Relaxed surfaces of AlPt3 (Pm-3m)

Miller indices refer to the conventional cell with roughly a = 3.9 Å. A slab's termination, or an adsorbate's site, needn't be the most stable one. Unless it was free, the lattice is the bulk crystal's, which may come from another functional.

A (111) slab with O added as an adsorbate (Al4OPt12), relaxed in RPBE with the first 8 atoms held:
17
Lattice="5.5731 0 0 2.7865 4.8264 0 0 0 21.0456" pbc="T T F"
Al 0 0 5.923
Pt 4.201 2.425 5.883
Pt 6.945 2.425 5.883
Pt 5.573 4.802 5.883
Pt 1.393 0.804 8.135
Pt 4.18 0.804 8.135
Pt 2.787 3.218 8.135
Al 5.573 3.218 8.135
Al 2.787 1.571 10.439
Pt 4.183 3.933 10.356
Pt 6.963 3.933 10.356
Pt 5.573 1.498 10.479
Pt 2.787 0.009 12.563
Pt 1.366 2.357 12.691
Pt 4.207 2.357 12.691
Al 5.573 0.133 12.783
O 2.787 3.473 13.839

A (111) slab with O added as an adsorbate (Al4OPt12), relaxed in RPBE with the first 8 atoms held:
17
Lattice="5.5731 0 0 2.7865 4.8264 0 0 0 21.0456" pbc="T T F"
Al 0 0 5.923
Pt 4.201 2.425 5.883
Pt 6.945 2.425 5.883
Pt 5.573 4.802 5.883
Pt 1.393 0.804 8.135
Pt 4.18 0.804 8.135
Pt 2.787 3.218 8.135
Al 5.573 3.218 8.135
Al 2.806 1.597 10.396
Pt 5.544 1.615 10.383
Pt 4.159 4.034 10.429
Pt 6.946 4.044 10.383
Pt 1.58 2.306 12.557
Al 2.803 4.817 12.692
Pt 4.312 2.262 12.757
Pt 5.77 4.788 12.757
O 4.085 4.077 13.788

A (111) slab with CO added as an adsorbate (Al4COPt12), relaxed in RPBE with the first 8 atoms held:
18
Lattice="5.5731 0 0 2.7865 4.8264 0 0 0 21.0456" pbc="T T F"
Al 0 0 5.923
Pt 4.201 2.425 5.883
Pt 6.945 2.425 5.883
Pt 5.573 4.802 5.883
Pt 1.393 0.804 8.135
Pt 4.18 0.804 8.135
Pt 2.787 3.218 8.135
Al 5.573 3.218 8.135
Pt 4.305 4.027 10.309
Al 2.835 1.556 10.392
Pt 5.594 1.555 10.468
Pt 7.09 3.866 10.48
Al 5.451 0.03 12.583
Pt 2.803 0.099 12.583
Pt 3.894 2.591 12.575
Pt 6.658 2.312 12.981
C 1.334 2.266 14.83
O 1.426 2.238 15.983

A (111) slab with CO added as an adsorbate (Al4COPt12), relaxed in RPBE with the first 8 atoms held:
18
Lattice="5.5731 0 0 2.7865 4.8264 0 0 0 21.0456" pbc="T T F"
Al 0 0 5.923
Pt 4.201 2.425 5.883
Pt 6.945 2.425 5.883
Pt 5.573 4.802 5.883
Pt 1.393 0.804 8.135
Pt 4.18 0.804 8.135
Pt 2.787 3.218 8.135
Al 5.573 3.218 8.135
Pt 5.657 1.617 10.408
Pt 4.151 3.949 10.408
Pt 6.923 4.087 10.409
Al 2.792 1.61 10.456
Al 0.007 0.002 12.53
Pt 2.671 0.02 12.753
Pt 4.236 2.3 12.751
Pt 1.479 2.513 12.753
C 2.796 1.612 14.174
O 2.797 1.611 15.362
